Relaxed structures from a DFT study of B at the coincidence interface of Mo(110) with O-terminated α-quartz SiO2(0001)

They can include metastable forms and reference structures, such as a clean host or a free molecule. Learned potentials proposed many of the starting structures, and made any amorphous part.

A periodic cell (BMo100O72Si30), relaxed in r2SCAN with the first 35 atoms held:
203
Lattice="-5.4572 7.7176 0 -11.8239 -5.1451 0 0.0711 -0.8247 23.7967" pbc="T T T"
Mo -11.497 -1.322 0.016
Mo -6.066 6.372 0.036
Mo -10.755 -3.882 0.142
Mo -14.227 -1.244 0.085
Mo -3.311 -1.147 0.101
Mo -9.755 1.146 0.109
Mo -10.728 4.047 0.104
Mo -8.928 -1.288 0.152
Mo -15.163 1.236 0.177
Mo -4.249 1.394 0.173
Mo -5.194 3.97 0.153
Si -12.531 -2.792 21.05
Si -7.523 -2.19 21.165
Si -2.848 -1.933 21.163
Si -14.877 1.474 21.179
Si -10.098 1.715 21.177
Si -5.642 1.717 21.191
O -11.284 -2.181 21.86
O -13.486 1.748 22.001
O -7.02 1.66 22.048
O -8.462 -3.113 22.134
O -4.182 -2.129 22.053
O -1.855 1.932 22.136
O -6.837 -1.115 22.19
O -10.925 0.724 22.181
O -9.459 2.805 22.216
O -1.784 -1.354 22.317
O -4.506 1.902 22.337
O -16.039 1.476 22.351
Mo -13.236 3.101 23.634
Mo -7.103 0.399 23.694
Mo -1.542 0.508 23.728
Mo -12.432 0.595 23.664
Mo -7.851 2.904 23.659
Mo -5.852 -2.061 23.792
Mo -11.583 2.623 2.143
Mo -11.579 -5.103 2.209
Mo -9.72 -2.563 2.227
Mo -13.319 0.017 2.231
Mo -10.663 0.046 2.244
Mo -7.884 -0.003 2.248
Mo -5.198 0.04 2.211
Mo -14.246 2.589 2.201
Mo -8.791 2.593 2.161
Mo -6.116 2.619 2.207
Mo -3.336 2.596 2.227
Mo -9.711 5.16 2.216
Mo -7.015 5.184 2.213
Mo -12.466 -2.541 2.256
Mo -7.015 -2.508 2.253
Mo -2.423 0.03 2.285
Mo -4.25 5.177 2.264
Mo -9.733 1.325 4.437
Mo -10.614 3.883 4.44
Mo -10.627 -3.833 4.475
Mo -14.263 -1.254 4.481
Mo -11.535 -1.273 4.48
Mo -6.073 -1.271 4.454
Mo -3.359 -1.253 4.468
Mo -8.827 -1.24 4.467
Mo -15.179 1.324 4.459
Mo -12.444 1.323 4.459
Mo -6.999 1.316 4.457
Mo -4.267 1.313 4.477
Mo -1.538 1.316 4.469
Mo -13.349 3.89 4.453
Mo -7.906 3.884 4.45
Mo -5.176 3.877 4.471
Mo -6.077 6.447 4.481
Mo -11.533 -5.097 6.694
Mo -12.443 -2.537 6.702
Mo -9.708 -2.545 6.698
Mo -6.989 -2.542 6.68
Mo -13.362 0.017 6.666
Mo -10.637 0.03 6.69
Mo -7.896 0.026 6.67
Mo -5.162 0.04 6.687
Mo -2.425 0.03 6.704
Mo -14.277 2.612 6.684
Mo -11.534 2.616 6.673
Mo -8.806 2.609 6.681
Mo -6.078 2.611 6.689
Mo -3.342 2.607 6.709
Mo -9.714 5.168 6.692
Mo -6.985 5.178 6.692
Mo -4.245 5.17 6.702
Mo -12.506 1.362 8.811
Mo -10.608 -3.808 8.937
Mo -6.066 -1.285 8.909
Mo -3.356 -1.258 8.926
Mo -11.548 -1.237 8.944
Mo -8.833 -1.241 8.927
Mo -15.166 1.314 8.922
Mo -9.708 1.313 8.916
Mo -6.99 1.34 8.903
Mo -4.21 1.281 8.903
Mo -7.904 3.901 8.948
Mo -5.139 3.909 8.948
Mo -6.066 6.466 8.883
Mo -14.245 -1.27 8.959
Mo -1.504 1.327 9.02
Mo -13.358 3.901 8.964
Mo -10.607 3.859 8.976
B -11.146 0.364 10.364
Mo -6.987 5.309 10.941
Mo -11.459 -5.108 11.039
Mo -7.857 0.018 10.985
Mo -5.218 0.041 10.962
Mo -11.488 2.387 10.976
Mo -7.086 -2.404 11.1
Mo -13.223 0.101 11.114
Mo -5.948 2.464 11.053
Mo -14.21 2.626 11.145
Mo -4.224 5.213 11.13
Mo -2.249 0.074 11.18
Mo -3.492 2.538 11.196
Mo -9.528 -2.438 11.271
Mo -8.733 2.765 11.257
Mo -9.733 4.985 11.257
O -10.212 -4.168 12.515
O -14.749 -1.022 12.489
O -4.111 -0.825 12.5
O -8.872 0.833 12.53
O -5.77 5.046 12.647
O -12.692 2.788 12.664
O -7.154 2.849 12.74
O -5.842 -2.778 12.781
O -0.642 0.088 12.836
O -2.948 1.368 12.82
O -10.03 -1.523 12.946
O -12.615 0.104 13.008
Si -9.318 -0.266 13.666
Si -3.684 0.213 13.697
Si -11.93 3.762 13.723
Si -6.44 3.983 13.671
Si -11.177 -4.738 13.772
Si -13.695 -0.796 13.771
O -13.059 -2.172 14.285
O -15.767 1.736 14.315
O -7.999 -0.795 14.492
O -10.765 2.989 14.536
O -5.275 3.271 14.525
O -4.941 0.697 14.578
O -2.652 -0.506 14.695
O -7.486 4.664 14.683
O -7.56 -3.38 14.768
O -10.248 0.427 14.789
O -11.517 -3.947 15.136
O -14.37 -0.215 15.113
Si -5.396 1.966 15.467
Si -7.812 -1.991 15.563
Si -10.552 1.778 15.596
Si -8.083 5.862 15.572
Si -12.514 -2.782 15.665
Si -15.29 0.982 15.658
O -4.104 -2.295 16.017
O -6.899 1.745 15.979
O -11.889 1.553 16.449
O -4.757 5.532 16.415
O -9.122 -2.16 16.47
O -11.688 -1.757 16.603
O -6.573 -1.72 16.55
O -1.903 1.828 16.592
O -9.362 2.14 16.63
O -14.451 1.897 16.699
O -4.482 2.225 16.748
O -7.226 6.188 16.893
Si -5.14 -1.981 17.21
Si -7.893 1.895 17.238
Si -10.339 -1.906 17.481
Si -13.055 1.798 17.519
Si -5.763 6.079 17.55
Si -3.105 2.325 17.555
O -4.707 -0.626 17.967
O -11.594 -5.371 18.067
O -14.756 -1.31 18.091
O -7.799 0.55 18.139
O -7.495 3.154 18.175
O -12.797 3.173 18.339
O -10.57 4.498 18.252
O -10.12 -0.563 18.361
O -10.416 -3.132 18.514
O -13.076 0.59 18.59
O -3.239 1.373 18.846
O -5.837 5.095 18.813
Si -10.953 -4.458 19.221
Si -8.79 -0.169 19.201
Si -11.54 3.66 19.24
Si -13.918 -0.597 19.276
Si -4.083 0.072 19.27
Si -6.721 3.886 19.387
O -8.209 -1.51 19.874
O -10.864 2.366 19.915
O -12.978 -1.702 19.951
O -3.001 -0.878 19.979
O -15.191 2.568 20.034
O -5.675 2.932 20.142
O -12.128 -4.149 20.277
O -5.282 0.408 20.308
O -14.858 0.031 20.439
O -8.988 0.829 20.435
O -6.417 -3.136 20.503
O -7.774 4.417 20.493

A periodic cell (BMo101O72Si30), relaxed in r2SCAN with the first 35 atoms held:
204
Lattice="-5.4572 7.7176 0 -11.8239 -5.1451 0 0.0711 -0.8247 23.7967" pbc="T T T"
Mo -11.497 -1.322 0.016
Mo -6.066 6.372 0.036
Mo -10.755 -3.882 0.142
Mo -14.227 -1.244 0.085
Mo -3.311 -1.147 0.101
Mo -9.755 1.146 0.109
Mo -10.728 4.047 0.104
Mo -8.928 -1.288 0.152
Mo -15.163 1.236 0.177
Mo -4.249 1.394 0.173
Mo -5.194 3.97 0.153
Si -12.531 -2.792 21.05
Si -7.523 -2.19 21.165
Si -2.848 -1.933 21.163
Si -14.877 1.474 21.179
Si -10.098 1.715 21.177
Si -5.642 1.717 21.191
O -11.284 -2.181 21.86
O -13.486 1.748 22.001
O -7.02 1.66 22.048
O -8.462 -3.113 22.134
O -4.182 -2.129 22.053
O -1.855 1.932 22.136
O -6.837 -1.115 22.19
O -10.925 0.724 22.181
O -9.459 2.805 22.216
O -1.784 -1.354 22.317
O -4.506 1.902 22.337
O -16.039 1.476 22.351
Mo -13.236 3.101 23.634
Mo -7.103 0.399 23.694
Mo -1.542 0.508 23.728
Mo -12.432 0.595 23.664
Mo -7.851 2.904 23.659
Mo -5.852 -2.061 23.792
Mo -11.584 2.617 2.142
Mo -11.58 -5.108 2.21
Mo -9.724 -2.571 2.225
Mo -13.319 0.011 2.231
Mo -10.663 0.04 2.245
Mo -7.888 -0.014 2.247
Mo -5.2 0.029 2.206
Mo -14.245 2.584 2.198
Mo -8.793 2.586 2.152
Mo -6.114 2.61 2.201
Mo -3.333 2.588 2.224
Mo -9.713 5.153 2.213
Mo -7.016 5.177 2.204
Mo -12.466 -2.547 2.251
Mo -7.019 -2.517 2.251
Mo -2.423 0.022 2.279
Mo -4.249 5.172 2.259
Mo -9.745 1.308 4.43
Mo -6.995 1.296 4.442
Mo -10.62 3.87 4.431
Mo -7.906 3.868 4.431
Mo -5.171 3.863 4.449
Mo -10.626 -3.844 4.468
Mo -14.262 -1.263 4.474
Mo -11.542 -1.285 4.481
Mo -8.829 -1.257 4.464
Mo -6.071 -1.285 4.456
Mo -3.36 -1.266 4.457
Mo -15.179 1.311 4.459
Mo -12.449 1.311 4.456
Mo -4.255 1.292 4.463
Mo -1.537 1.304 4.466
Mo -13.353 3.878 4.453
Mo -6.076 6.44 4.467
Mo -8.826 2.566 6.638
Mo -6.05 2.561 6.624
Mo -6.978 5.173 6.645
Mo -11.542 -5.11 6.685
Mo -12.448 -2.553 6.696
Mo -9.73 -2.557 6.696
Mo -6.989 -2.564 6.675
Mo -13.361 0.008 6.681
Mo -10.646 0.016 6.694
Mo -7.902 -0.008 6.665
Mo -5.15 0.001 6.686
Mo -2.427 0.013 6.701
Mo -14.279 2.595 6.683
Mo -11.552 2.591 6.685
Mo -3.341 2.582 6.697
Mo -9.709 5.145 6.688
Mo -4.246 5.156 6.68
Mo -7.775 3.752 8.729
Mo -10.64 -3.82 8.929
Mo -14.272 -1.279 8.945
Mo -6.075 -1.311 8.91
Mo -8.863 -1.245 8.913
Mo -15.188 1.312 8.884
Mo -12.456 1.329 8.882
Mo -9.734 1.293 8.911
Mo -6.983 1.276 8.87
Mo -4.221 1.264 8.898
Mo -13.398 3.876 8.928
Mo -5.137 3.897 8.908
Mo -6.083 6.442 8.877
Mo -11.57 -1.255 9.014
Mo -3.348 -1.307 9.005
Mo -1.534 1.296 9.022
Mo -10.61 3.888 8.969
B -8.898 4.53 10.28
Mo -11.492 -5.159 11.019
Mo -7.853 0.017 10.987
Mo -5.249 0.02 11.001
Mo -13.451 0.122 11.032
Mo -11.565 2.517 11.008
Mo -6.004 2.534 10.954
Mo -6.993 5.294 11.044
Mo -7.127 -2.449 11.062
Mo -14.254 2.608 11.145
Mo -4.32 5.19 11.143
Mo -9.666 -2.447 11.202
Mo -10.844 -0.016 11.24
Mo -2.248 0.112 11.226
Mo -8.979 2.494 11.151
Mo -3.569 2.53 11.211
Mo -4.66 -2.396 11.688
O -7.259 3.313 12.425
O -10.222 -4.051 12.514
O -14.712 -0.956 12.489
O -8.687 0.893 12.701
O -12.424 -0.035 12.814
O -0.657 0.218 12.811
O -12.816 2.635 12.77
O -5.726 5.278 12.807
O -10.109 -1.272 12.866
O -4.596 -0.699 12.858
O -3.042 1.346 12.861
O -6.214 -2.771 13.012
Si -6.46 4.101 13.632
Si -13.59 -0.735 13.7
Si -11.2 -4.635 13.762
Si -9.227 -0.225 13.765
Si -3.735 0.254 13.839
Si -12.159 3.645 13.847
O -13.05 -2.11 14.291
O -15.734 1.885 14.312
O -5.388 3.158 14.372
O -8.009 -0.954 14.534
O -2.596 -0.584 14.61
O -10.9 2.976 14.626
O -7.514 4.588 14.74
O -7.786 -3.567 14.942
O -10.181 0.448 14.873
O -14.21 0.002 14.986
O -4.752 0.751 14.972
O -11.595 -3.909 15.157
Si -15.233 1.083 15.611
Si -5.452 2.059 15.555
Si -8.078 5.845 15.571
Si -12.604 -2.758 15.69
Si -7.889 -2.115 15.658
Si -10.583 1.785 15.672
O -4.109 -2.26 16.023
O -6.965 1.757 15.991
O -4.7 5.564 16.329
O -9.214 -2.108 16.544
O -11.899 1.458 16.519
O -2.091 1.888 16.501
O -6.61 -1.857 16.591
O -11.8 -1.779 16.697
O -14.445 1.929 16.743
O -9.409 2.205 16.692
O -4.648 2.555 16.848
O -7.19 6.178 16.868
Si -5.146 -1.994 17.224
Si -7.939 1.898 17.269
Si -5.713 6.059 17.496
Si -10.433 -1.894 17.557
Si -13.056 1.813 17.571
Si -3.21 2.42 17.557
O -4.762 -0.614 17.962
O -11.589 -5.389 18.057
O -14.719 -1.249 18.103
O -7.867 0.518 18.114
O -7.504 3.127 18.216
O -12.76 3.215 18.324
O -10.508 4.508 18.288
O -10.202 -0.558 18.441
O -10.458 -3.134 18.565
O -13.088 0.655 18.69
O -5.783 5.047 18.738
O -3.31 1.395 18.794
Si -10.979 -4.483 19.234
Si -8.827 -0.181 19.22
Si -11.509 3.676 19.25
Si -13.907 -0.575 19.318
Si -4.111 0.076 19.259
Si -6.689 3.887 19.379
O -12.967 -1.703 19.949
O -8.224 -1.52 19.874
O -10.858 2.366 19.914
O -3.026 -0.866 19.977
O -15.2 2.549 20.022
O -5.65 2.942 20.153
O -12.153 -4.169 20.287
O -5.305 0.409 20.302
O -8.979 0.831 20.445
O -6.405 -3.123 20.506
O -14.868 0.009 20.482
O -7.734 4.446 20.476

A periodic cell (BMo101O72Si30), relaxed in r2SCAN with the first 35 atoms held:
204
Lattice="-5.4572 7.7176 0 -11.8239 -5.1451 0 0.0711 -0.8247 23.7967" pbc="T T T"
Mo -11.497 -1.322 0.016
Mo -6.066 6.372 0.036
Mo -10.755 -3.882 0.142
Mo -14.227 -1.244 0.085
Mo -3.311 -1.147 0.101
Mo -9.755 1.146 0.109
Mo -10.728 4.047 0.104
Mo -8.928 -1.288 0.152
Mo -15.163 1.236 0.177
Mo -4.249 1.394 0.173
Mo -5.194 3.97 0.153
Si -12.531 -2.792 21.05
Si -7.523 -2.19 21.165
Si -2.848 -1.933 21.163
Si -14.877 1.474 21.179
Si -10.098 1.715 21.177
Si -5.642 1.717 21.191
O -11.284 -2.181 21.86
O -13.486 1.748 22.001
O -7.02 1.66 22.048
O -8.462 -3.113 22.134
O -4.182 -2.129 22.053
O -1.855 1.932 22.136
O -6.837 -1.115 22.19
O -10.925 0.724 22.181
O -9.459 2.805 22.216
O -1.784 -1.354 22.317
O -4.506 1.902 22.337
O -16.039 1.476 22.351
Mo -13.236 3.101 23.634
Mo -7.103 0.399 23.694
Mo -1.542 0.508 23.728
Mo -12.432 0.595 23.664
Mo -7.851 2.904 23.659
Mo -5.852 -2.061 23.792
Mo -11.578 2.616 2.139
Mo -8.786 2.587 2.149
Mo -11.574 -5.109 2.208
Mo -9.721 -2.571 2.221
Mo -7.014 -2.516 2.244
Mo -13.316 0.011 2.23
Mo -10.66 0.041 2.243
Mo -7.883 -0.011 2.241
Mo -5.193 0.032 2.204
Mo -14.241 2.583 2.197
Mo -6.108 2.612 2.198
Mo -3.329 2.59 2.223
Mo -9.703 5.153 2.206
Mo -7.008 5.178 2.205
Mo -12.46 -2.546 2.254
Mo -2.415 0.026 2.276
Mo -4.244 5.172 2.261
Mo -6.065 -1.284 4.433
Mo -3.348 -1.268 4.448
Mo -9.729 1.308 4.424
Mo -6.99 1.301 4.436
Mo -13.346 3.873 4.439
Mo -10.607 3.863 4.416
Mo -7.893 3.867 4.429
Mo -10.618 -3.846 4.474
Mo -14.251 -1.262 4.478
Mo -11.534 -1.285 4.479
Mo -8.823 -1.253 4.455
Mo -15.167 1.307 4.462
Mo -12.438 1.306 4.458
Mo -4.253 1.304 4.461
Mo -1.528 1.306 4.464
Mo -5.159 3.864 4.456
Mo -6.064 6.436 4.471
Mo -6.984 -2.564 6.638
Mo -7.89 0.005 6.647
Mo -5.151 0.021 6.65
Mo -9.692 5.152 6.642
Mo -11.525 -5.118 6.69
Mo -9.717 -2.562 6.688
Mo -12.428 -2.548 6.708
Mo -13.344 0.001 6.69
Mo -10.624 0.013 6.696
Mo -2.404 0.02 6.683
Mo -14.265 2.582 6.684
Mo -11.534 2.58 6.668
Mo -8.788 2.584 6.654
Mo -6.061 2.584 6.661
Mo -3.326 2.588 6.703
Mo -6.96 5.156 6.661
Mo -4.234 5.153 6.698
Mo -6.075 -1.288 8.818
Mo -3.33 -1.287 8.849
Mo -10.619 -3.829 8.933
Mo -8.83 -1.255 8.915
Mo -15.144 1.284 8.906
Mo -12.432 1.312 8.893
Mo -9.685 1.295 8.895
Mo -6.98 1.302 8.89
Mo -4.203 1.259 8.873
Mo -7.86 3.849 8.888
Mo -13.371 3.862 8.902
Mo -10.598 3.858 8.873
Mo -5.13 3.878 8.924
Mo -6.068 6.437 8.884
Mo -14.242 -1.291 8.97
Mo -11.56 -1.26 9.017
Mo -1.523 1.293 9.02
Mo -5.169 -0.072 10.936
Mo -11.423 2.59 10.942
Mo -9.636 5.115 10.935
Mo -11.427 -5.197 11.038
Mo -7.083 -2.52 11.03
Mo -7.86 -0.062 10.967
Mo -5.981 2.451 10.982
Mo -6.999 5.277 10.982
Mo -10.688 0.053 11.135
Mo -13.329 0.181 11.129
Mo -14.237 2.611 11.102
Mo -4.261 5.174 11.143
Mo -9.682 -2.455 11.185
Mo -2.283 0.017 11.23
Mo -3.525 2.463 11.199
Mo -8.771 2.69 11.191
O -10.198 -4.088 12.52
O -14.702 -1.026 12.48
O -12.582 3.419 12.521
O -8.924 0.714 12.603
B -5.611 -1.585 12.721
O -7.194 2.802 12.678
O -5.815 5.021 12.733
O -10.317 -1.374 12.835
O -0.639 0.13 12.813
O -3.107 1.208 12.871
O -5.255 -0.273 13.137
O -12.651 0.292 13.062
O -5.615 -2.509 13.737
Si -9.362 -0.398 13.734
Si -6.456 3.865 13.672
Si -11.187 -4.679 13.764
Si -13.686 -0.719 13.768
Si -3.876 0.233 13.899
Si -11.88 3.808 13.943
O -12.997 -2.079 14.252
O -2.875 -0.959 14.284
O -15.713 1.849 14.335
O -8.095 -1.123 14.445
O -10.822 2.734 14.485
O -5.271 3.087 14.453
O -7.464 4.403 14.812
O -10.207 0.25 14.939
O -7.579 -3.626 15.039
O -11.625 -3.94 15.139
O -14.409 -0.189 15.104
O -4.45 0.794 15.281
Si -8.138 5.697 15.484
Si -12.595 -2.744 15.658
Si -7.847 -2.153 15.682
Si -15.297 1.028 15.662
Si -10.571 1.641 15.653
Si -5.355 2.056 15.69
O -6.878 1.677 16.03
O -9.555 5.299 16.108
O -4.791 5.576 16.359
O -11.906 1.457 16.508
O -2.093 1.955 16.485
O -9.165 -2.208 16.571
O -6.583 -1.746 16.586
O -9.376 2.098 16.631
O -11.751 -1.797 16.663
O -7.242 6.317 16.68
O -14.46 1.872 16.765
O -4.669 2.637 17.01
Si -5.136 -1.985 17.253
Si -7.916 1.84 17.259
Si -10.407 -1.932 17.549
Si -5.842 6.113 17.458
Si -13.057 1.803 17.573
Si -3.176 2.462 17.592
O -4.699 -0.605 17.958
O -11.679 -5.362 18.054
O -14.674 -1.206 18.118
O -7.842 0.48 18.129
O -7.559 3.085 18.217
O -12.771 3.214 18.316
O -10.551 4.533 18.33
O -10.18 -0.581 18.411
O -10.472 -3.15 18.578
O -13.042 0.675 18.724
O -5.965 5.092 18.688
O -3.238 1.407 18.811
Si -11.011 -4.499 19.233
Si -8.825 -0.198 19.22
Si -13.868 -0.555 19.34
Si -4.066 0.096 19.259
Si -11.533 3.664 19.266
Si -6.75 3.87 19.37
O -12.938 -1.701 19.946
O -8.221 -1.538 19.869
O -10.86 2.356 19.909
O -2.998 -0.86 19.982
O -15.226 2.514 19.997
O -5.68 2.954 20.147
O -12.159 -4.18 20.309
O -5.276 0.426 20.287
O -8.989 0.816 20.442
O -6.421 -3.159 20.539
O -14.844 0 20.503
O -7.782 4.422 20.486

A slab (BMo101O72Si30, net moment 3.5 μB), relaxed in r2SCAN with the first 35 atoms held:
204
Lattice="-5.4572 7.7176 0 -11.8239 -5.1451 0 0 0 35.64" pbc="T T F"
Si -12.531 -2.792 15.338
Si -7.523 -2.19 15.453
Si -14.877 1.474 15.468
Si -10.098 1.715 15.466
Si -5.642 1.717 15.479
Si -8.305 5.784 15.452
O -11.284 -2.181 16.149
O -13.486 1.748 16.289
O -7.02 1.66 16.337
O -9.639 5.588 16.342
O -8.462 -3.113 16.423
O -1.855 1.932 16.425
O -6.837 -1.115 16.478
O -10.925 0.724 16.47
O -9.459 2.805 16.505
O -16.039 1.476 16.639
O -4.506 1.902 16.625
O -7.241 6.363 16.605
Mo -7.851 2.904 17.947
Mo -13.236 3.101 17.922
Mo -7.103 0.399 17.982
Mo -1.542 0.508 18.017
Mo -12.432 0.595 17.952
Mo -11.426 -2.147 18.101
Mo -5.852 -2.061 18.081
Mo -5.995 5.548 18.121
Mo -8.857 -2.112 18.238
Mo -9.684 0.322 18.194
Mo -16.141 3.01 18.227
Mo -5.123 3.145 18.238
Mo -2.332 3.076 18.17
Mo -10.656 3.222 18.189
Mo -8.697 5.745 18.187
Mo -15.092 0.411 18.263
Mo -4.177 0.569 18.258
O -3.888 0.282 6.488
O -6.858 4.257 6.542
O -13.827 -0.553 6.608
O -9.395 -0.783 6.691
O -11.23 -4.003 6.813
O -12.023 2.916 6.926
O -3.336 3.763 7.007
O -8.004 1.273 7.316
O -9.92 -3.286 7.415
O -9.959 5.656 7.543
O -5.912 -2.207 7.767
Si -3.976 -0.502 7.881
Si -8.973 0.087 7.991
O -8.26 2.53 7.99
Si -6.902 3.514 7.963
Si -13.982 -1.16 8.093
Si -11.827 3.93 8.133
Si -10.667 -4.452 8.261
O -5.564 2.689 8.344
O -15.46 1.845 8.548
O -13.082 -2.358 8.649
O -2.564 -0.828 8.638
O -10.206 0.738 8.815
O -4.87 0.249 9.014
O -13.186 4.332 8.971
O -8.114 -0.751 9.073
O -10.796 3.3 9.224
O -7.201 4.45 9.261
O -14.23 -0.261 9.404
O -11.472 -4.1 9.622
Si -5.305 1.688 9.576
Si -7.91 5.779 9.807
Si -7.825 -2.081 9.922
Si -15.123 0.991 9.875
Si -10.449 1.889 9.912
Si -12.437 -2.867 10.033
O -9.352 5.403 10.411
O -6.637 1.542 10.457
O -4.188 2.332 10.561
O -4.63 5.591 10.605
O -6.483 -1.938 10.796
O -11.572 -1.732 10.805
O -11.694 1.452 10.85
O -14.292 1.871 10.944
O -9.181 2.038 10.903
O -9.022 -2.3 10.975
O -1.718 1.796 11.103
O -7.07 6.389 11.051
Si -5.054 -2.098 11.48
Si -7.753 1.778 11.565
Si -3.103 2.328 11.737
Si -5.653 6.102 11.739
Si -10.322 -1.903 11.812
Si -12.938 1.744 11.808
O -4.791 -0.742 12.314
O -16.897 2.283 12.415
O -2.979 3.819 12.37
O -7.73 0.447 12.496
O -7.442 3.039 12.532
O -10.475 4.389 12.547
O -12.765 3.137 12.632
O -10.128 -0.534 12.663
O -10.544 -3.06 12.905
O -13.062 0.55 12.896
O -3.477 1.389 12.995
O -5.822 5.045 12.951
Si -13.954 -0.615 13.542
Si -8.8 -0.183 13.512
Si -4.158 0.046 13.538
Si -11.521 3.65 13.521
Si -10.945 -4.451 13.56
Si -6.674 3.887 13.647
O -8.306 -1.534 14.227
O -13.037 -1.718 14.264
O -3.034 -0.808 14.324
O -10.913 2.356 14.258
O -15.162 2.643 14.403
O -5.639 2.991 14.504
O -12.146 -4.183 14.613
O -5.335 0.403 14.607
O -14.886 0.048 14.709
O -8.981 0.843 14.735
O -7.734 4.464 14.743
O -11.862 4.626 14.754
Mo -11.513 1.796 20.228
Mo -8.725 1.765 20.246
Mo -12.397 -3.368 20.338
Mo -9.653 -3.392 20.312
Mo -13.25 -0.81 20.316
Mo -10.594 -0.782 20.332
Mo -7.818 -0.83 20.333
Mo -5.132 -0.787 20.291
Mo -14.176 1.761 20.281
Mo -6.051 1.795 20.288
Mo -3.266 1.769 20.31
Mo -9.642 4.334 20.304
Mo -12.405 4.379 20.338
Mo -6.948 4.354 20.297
Mo -4.183 4.353 20.349
Mo -5.143 6.933 20.294
Mo -2.356 -0.798 20.371
Mo -8.755 -2.074 22.548
Mo -6.01 -2.097 22.539
Mo -15.113 0.493 22.542
Mo -12.378 0.495 22.547
Mo -9.669 0.498 22.518
Mo -6.935 0.483 22.542
Mo -1.474 0.483 22.547
Mo -5.113 3.049 22.548
Mo -13.285 3.058 22.539
Mo -10.552 3.055 22.526
Mo -7.842 3.056 22.537
Mo -8.756 5.637 22.543
Mo -11.465 -2.1 22.56
Mo -4.211 0.49 22.555
Mo -16.015 3.053 22.553
Mo -2.376 3.069 22.559
Mo -6.015 5.62 22.563
Mo -12.381 -3.369 24.766
Mo -9.65 -3.377 24.783
Mo -13.289 -0.795 24.76
Mo -10.557 -0.794 24.776
Mo -7.839 -0.797 24.765
Mo -5.105 -0.801 24.778
Mo -2.383 -0.801 24.78
Mo -14.207 1.774 24.786
Mo -11.47 1.768 24.768
Mo -8.749 1.775 24.77
Mo -6.021 1.778 24.772
Mo -3.294 1.766 24.772
Mo -12.382 4.341 24.764
Mo -9.656 4.344 24.774
Mo -4.198 4.345 24.786
Mo -6.932 4.352 24.767
Mo -5.105 6.922 24.779
Mo -11.493 -2.095 27.012
Mo -8.738 -2.099 27.021
Mo -6.015 -2.079 27.015
Mo -15.103 0.492 27.009
Mo -12.388 0.485 27.011
Mo -9.663 0.473 27.028
Mo -6.928 0.485 27.02
Mo -4.198 0.499 27.019
Mo -1.459 0.501 27.014
Mo -16.042 3.072 27.044
Mo -13.286 3.053 27.014
Mo -10.569 3.066 27.023
Mo -7.835 3.051 27.017
Mo -5.116 3.058 27.017
Mo -2.38 3.063 26.985
Mo -8.733 5.64 27.029
Mo -6.01 5.629 27.022
B -12.8 -3.074 28.693
Mo -9.602 -3.363 29.099
Mo -13.293 -0.846 29.115
Mo -10.575 -0.806 29.11
Mo -7.817 -0.785 29.14
Mo -5.119 -0.799 29.138
Mo -2.357 -0.786 29.111
Mo -8.748 1.748 29.137
Mo -14.183 1.77 29.137
Mo -11.499 1.784 29.143
Mo -6.021 1.78 29.147
Mo -3.23 1.782 29.116
Mo -6.934 4.326 29.148
Mo -12.39 4.351 29.147
Mo -9.636 4.359 29.136
Mo -4.21 4.358 29.123
Mo -5.095 6.865 29.108
